Relaxed structures from a DFT study of a free-standing (010) film of 6 cation layers cut from polar orthorhombic (Pca21) Hf0.5Zr0.5O2; polar axis c, Hf and Zr in alternate planes, with 1 × (O replaced by NH) on each face per 27 Å² cell

They can include metastable forms, forms that only their symmetry keeps from distorting, and reference structures, such as a clean host or a free molecule. Many lattices were held, and may come from another functional. Learned potentials proposed many of the starting structures, and made any amorphous part.

A film (2 H, 6 Hf, 2 N, 22 O and 6 Zr atoms), relaxed in r2SCAN+rVV10:
38
Lattice="5.0614 0 0 -0.0189 5.2481 0 0 0 31.1" pbc="T T F"
H 4.853 3.607 6.987
N 4.894 3.633 8.007
O 2.326 1.05 8.284
Hf 1.049 4.951 9.096
Zr 3.618 2.33 9.218
O 4.884 0.919 10.092
O 2.427 3.871 10.123
O 4.91 3.533 10.552
O 2.478 1.284 10.92
Hf 1.299 2.737 11.726
Zr 3.757 5.039 11.652
O 3.002 3.375 12.696
O 0.553 4.596 12.652
O 0.465 1.883 13.319
O 3.093 0.675 13.44
Hf 1.246 0.157 14.367
Zr 3.749 2.445 14.387
O 5.041 3.853 15.354
O 2.472 4.023 15.353
O 5.05 1.229 15.747
O 2.482 1.399 15.748
Hf 1.236 2.781 16.733
Zr 3.74 5.069 16.713
O 3.084 3.299 17.66
O 0.456 4.507 17.782
O 3.012 0.751 18.405
O 0.563 1.972 18.448
Hf 1.309 0.113 19.374
Zr 3.766 2.415 19.448
O 2.469 3.908 20.181
O 4.92 0.909 20.549
O 2.437 1.247 20.977
O 4.875 3.544 21.007
Zr 3.609 4.955 21.882
Hf 1.059 2.328 22.003
O 2.317 3.675 22.817
N 4.904 1.01 23.093
H 4.863 0.983 24.113

A film (2 H, 6 Hf, 2 N, 22 O and 6 Zr atoms), relaxed in r2SCAN+rVV10:
38
Lattice="5.0614 0 0 -0.0189 5.2481 0 0 0 31.1" pbc="T T F"
H 4.859 3.646 7.003
N 4.899 3.669 8.023
O 2.334 1.078 8.295
Hf 1.057 4.985 9.115
Zr 3.625 2.36 9.229
O 4.896 0.956 10.119
O 2.427 3.887 10.133
O 4.909 3.566 10.562
O 2.481 1.294 10.929
Hf 1.289 2.744 11.731
Zr 3.757 5.055 11.668
O 2.99 3.386 12.702
O 0.544 4.592 12.677
O 0.452 1.874 13.311
O 3.075 0.679 13.456
Hf 1.247 0.155 14.386
Zr 3.737 2.449 14.388
O 5.028 3.846 15.341
O 2.479 4.023 15.391
O 5.04 1.24 15.726
O 2.489 1.413 15.788
Hf 1.206 2.813 16.718
Zr 3.766 5.109 16.755
O 0.547 4.534 17.707
O 2.986 3.301 17.753
O 0.468 1.833 18.388
O 3.08 0.571 18.497
Zr 3.839 2.547 19.377
Hf 1.246 0.231 19.469
O 5.038 3.962 20.225
O 2.363 1.752 20.518
O 4.992 1.369 20.988
O 2.357 4.346 21.01
Hf 1.125 2.902 21.846
Zr 3.654 0.255 22.061
O 4.9 4.161 22.848
N 2.386 1.648 23.077
H 2.356 1.697 24.097

A film (2 H, 6 Hf, 2 N, 22 O and 6 Zr atoms), relaxed in r2SCAN+rVV10:
38
Lattice="5.0614 0 0 -0.0189 5.2481 0 0 0 31.1" pbc="T T F"
H 2.349 4.347 7.016
N 2.377 4.296 8.036
O 4.908 1.559 8.264
Zr 3.644 2.901 9.051
Hf 1.133 0.3 9.265
O 2.359 1.749 10.095
O 4.984 4.012 10.126
O 2.356 4.404 10.597
O 5.042 1.357 10.887
Hf 1.237 2.872 11.641
Zr 3.838 5.186 11.74
O 3.081 3.197 12.602
O 0.47 4.475 12.725
O 3.007 0.674 13.379
O 0.574 1.921 13.403
Hf 1.223 0.197 14.403
Zr 3.767 2.489 14.352
O 2.483 4.032 15.347
O 5.015 3.87 15.358
O 5.025 1.246 15.743
O 2.492 1.408 15.753
Hf 1.213 2.821 16.697
Zr 3.757 5.113 16.749
O 2.998 3.297 17.722
O 0.565 4.545 17.698
O 0.479 1.851 18.376
O 3.09 0.572 18.499
Zr 3.848 2.561 19.361
Hf 1.247 0.248 19.459
O 5.033 3.98 20.214
O 2.366 1.779 20.503
O 4.994 1.387 20.974
O 2.35 4.372 21.006
Hf 1.125 2.922 21.835
Zr 3.656 0.275 22.05
O 4.9 4.181 22.837
N 2.388 1.67 23.064
H 2.358 1.721 24.084
